Relaxed structures: Fm-3m Pd(111) on P-3m1 Ta2C(0001)

4 cells of Pd(111) on 3 of Ta2C(0001), with [1-10] along [1-100]; the film is strained by −2.5% and −2.5% in the plane and +2.7% along its normal. The learned potential PET-MAD placed the film on the substrate, for up to three pairs of terminations. DFT then relaxed up to 6 Å on each side of the interface, with the rest of the substrate held and the rest of the film rigid, and the same atoms of each slab alone.

The interface (C9Pd24Ta18), relaxed in r2SCAN+rVV10:
51
Lattice="0 5.3739 0 -4.6539 -2.6869 0 0 0 40.32" pbc="T T F"
Ta -3.101 -1.787 7.087
Ta -4.653 0.9 7.087
Ta -1.55 0.9 7.087
C -4.649 -2.683 8.354
C -3.098 0.004 8.354
C -1.547 2.691 8.354
Ta -4.649 -0.892 9.599
Ta -1.546 -0.892 9.599
Ta -3.098 1.795 9.599
Ta -3.103 -1.791 12.014
Ta -1.551 0.896 12.014
Ta 0 3.583 12.014
C -3.103 0 13.267
C 0 0 13.267
C -1.551 2.687 13.267
Ta -1.551 -0.896 14.519
Ta -3.103 1.791 14.519
Ta 0 1.791 14.519
Ta -1.547 0.889 16.961
Ta -3.104 3.58 16.965
Ta -0.006 3.577 16.961
C -3.102 -0.004 18.194
C -4.647 2.679 18.209
C -1.554 2.678 18.208
Ta -4.652 -0.896 19.453
Ta -3.099 1.769 19.458
Ta -1.548 4.477 19.451
Pd -3.102 -0.781 21.655
Pd -0.785 0.534 21.659
Pd -0.77 3.223 21.659
Pd -3.104 1.914 21.919
Pd -0.01 1.859 24.048
Pd -2.331 0.513 24.089
Pd -2.327 3.225 24.098
Pd -0.023 4.549 24.091
Pd -3.883 -2.162 26.393
Pd -1.556 -0.816 26.399
Pd -3.884 0.523 26.391
Pd -1.554 1.869 26.393
Pd -3.094 -0.799 28.697
Pd -0.767 0.545 28.697
Pd -3.094 1.888 28.697
Pd -0.767 3.231 28.697
Pd -4.645 -0.802 30.983
Pd -2.318 0.542 30.983
Pd -4.645 1.885 30.983
Pd -2.318 3.229 30.983
Pd -3.868 -2.143 33.297
Pd -1.541 -0.799 33.297
Pd -3.868 0.544 33.297
Pd -1.541 1.888 33.297

The strained slab of Fm-3m Pd(111) alone (Pd24), relaxed in r2SCAN+rVV10:
24
Lattice="0 5.3739 0 -4.6539 -2.6869 0 0 0 25.6" pbc="T T F"
Pd -3.114 -0.844 7.031
Pd -0.787 0.499 7.031
Pd -3.114 1.843 7.031
Pd -0.787 3.186 7.032
Pd -2.334 0.508 9.342
Pd -0.007 1.851 9.342
Pd -2.334 3.195 9.343
Pd -0.007 4.538 9.342
Pd -3.88 -2.173 11.642
Pd -1.553 -0.829 11.641
Pd -3.88 0.514 11.641
Pd -1.553 1.857 11.641
Pd -3.099 -0.819 13.94
Pd -0.772 0.524 13.94
Pd -3.099 1.867 13.94
Pd -0.772 3.211 13.94
Pd -4.649 -0.822 16.226
Pd -2.322 0.521 16.226
Pd -4.649 1.865 16.226
Pd -2.322 3.208 16.226
Pd -3.873 -2.163 18.54
Pd -1.546 -0.82 18.54
Pd -3.873 0.524 18.54
Pd -1.546 1.867 18.54
